Relaxed point defects in Ag3AsSe4 (Pmn21)

Each is one defect in a periodic cell, named by the atoms that it adds and removes. Nearby atoms may have rearranged, and its site needn't be the most stable one. Unless it was free, the lattice is the bulk crystal's, which may come from another functional.

Cd in place of one Ag atom (Ag17As6CdSe24, charge +1), loosely relaxed in r2SCAN+rVV10:
48
Lattice="0 7.4079 -6.6659 7.9753 0 -6.6659 -7.9753 -7.4079 -6.6659" pbc="T T T"
As -0.143 -1.438 -16.97
Cd 1.758 2.185 -16.792
Se -0.22 0.656 -15.845
Ag 5.654 5.273 -13.95
Ag -2.302 -2.116 -13.88
Ag -5.371 -2.074 -13.617
Ag 2.615 -2.054 -13.581
As -3.849 1.461 -13.561
As 4.184 1.47 -13.558
Se -1.867 2.67 -13.171
Ag 0.25 -6.298 -13.078
Se -1.855 -4.691 -13.136
Ag 0.3 1.117 -12.9
Se 2.342 2.739 -12.743
Se 0.132 -1.486 -12.614
Se -3.686 -0.547 -12.363
Ag -1.521 2.139 -10.651
Ag -1.879 -5.329 -10.587
Ag 6.226 2.256 -10.552
As -0.168 -1.505 -10.281
Ag 1.428 2.077 -10.247
Se -2.11 -2.729 -9.779
Se 5.824 4.859 -9.778
Ag -4.324 -1.325 -9.567
Ag 3.664 -1.169 -9.563
Ag 3.549 6.254 -9.62
Se -6.435 -2.771 -9.296
Se -3.912 1.26 -9.271
Se 3.868 1.442 -9.268
Se 1.549 4.634 -9.327
Se -4.174 -5.967 -9.23
Se 1.587 -2.713 -9.187
Se -0.292 0.513 -9.076
Ag -2.29 -2.135 -7.236
As 4.142 1.519 -6.926
Ag 2.641 -2.075 -6.687
Se -1.838 2.7 -6.459
Ag 0.345 1.189 -6.212
Se -5.711 -4.661 -6.074
Se 0.117 -1.418 -5.952
Se 2.383 2.786 -5.959
Se 0.132 5.939 -5.972
Se -3.644 -0.549 -5.701
Se 4.408 -0.49 -5.726
As -0.21 -1.488 -3.619
Ag 1.329 2.072 -3.545
Se -2.167 -2.713 -3.156
Se -0.435 0.535 -2.444

Cd in place of one Ag atom (Ag17As6CdSe24, charge -1), loosely relaxed in r2SCAN+rVV10:
48
Lattice="0 7.4079 -6.6659 7.9753 0 -6.6659 -7.9753 -7.4079 -6.6659" pbc="T T T"
As -0.021 -1.216 -17.045
Cd 1.63 2.178 -16.748
Se -1.847 -2.512 -16.169
Se -0.074 0.872 -15.308
Ag 5.906 5.374 -13.844
Ag -1.424 -2.697 -13.629
As 3.929 1.301 -13.57
Ag 1.586 -2.695 -13.497
As -4.05 1.387 -13.491
Ag -7.852 0.022 -13.387
Ag -0.224 2.003 -12.908
Se -1.66 -5.183 -12.814
Se -3.669 -0.772 -12.719
Se 2.264 2.698 -12.546
Se 0.006 -0.866 -12.446
Se -2.613 2.956 -12.434
Ag 6.294 2.446 -10.516
Ag -1.687 -5.276 -10.205
As -0.077 -1.425 -10.186
Ag 3.875 -0.789 -10.222
Ag -1.361 2.348 -10.174
Ag -4.202 -0.965 -10.099
Ag 1.572 2.001 -10.058
Se -2.026 -2.619 -9.664
Se 1.85 4.733 -9.705
Ag 3.956 6.328 -9.74
Se 1.941 -2.566 -9.553
Se -6.185 -2.493 -9.413
Se -3.885 1.52 -9.283
Se -4.084 -5.905 -9.17
Se 4.081 1.583 -9.213
Se -0.124 0.517 -8.855
Ag 2.368 5.465 -7.266
Ag -2.032 -2.179 -7.119
Ag 2.289 -2.262 -6.995
As 4.196 1.387 -6.834
Se -2.124 2.629 -6.396
Se -4.196 -0.922 -6.21
Ag 0.259 1.523 -6.152
Se -6.234 -5.262 -6.113
Se 2.472 2.867 -6.124
Se 0.063 -1.136 -6.006
Se 4.128 -0.747 -5.869
Se 0.139 4.916 -5.915
As -0.016 -1.367 -3.677
Ag 1.584 2.42 -3.651
Se -2.001 -2.47 -3.084
Se -0.089 0.733 -2.634
